Relaxed surfaces of Si2AlS (R-3m)

Miller indices refer to the conventional cell with roughly a = 3.7 Å, c = 44.2 Å. A slab's termination, or an adsorbate's site, needn't be the most stable one. Unless it was free, the lattice is the bulk crystal's, which may come from another functional.

A (0001) slab (2 Al, 2 S and 4 Si atoms), relaxed in r2SCAN:
8
Lattice="3.7372 0 0 -1.8686 3.2365 0 0 0 24.7344" pbc="T T F"
S 0 0 6.96
Al 1.869 1.079 7.911
Si 1.869 1.079 10.354
Si 0 0 11.193
Si 0 0 13.541
Si 0 2.158 14.381
Al 0 2.158 16.824
S 0 0 17.774
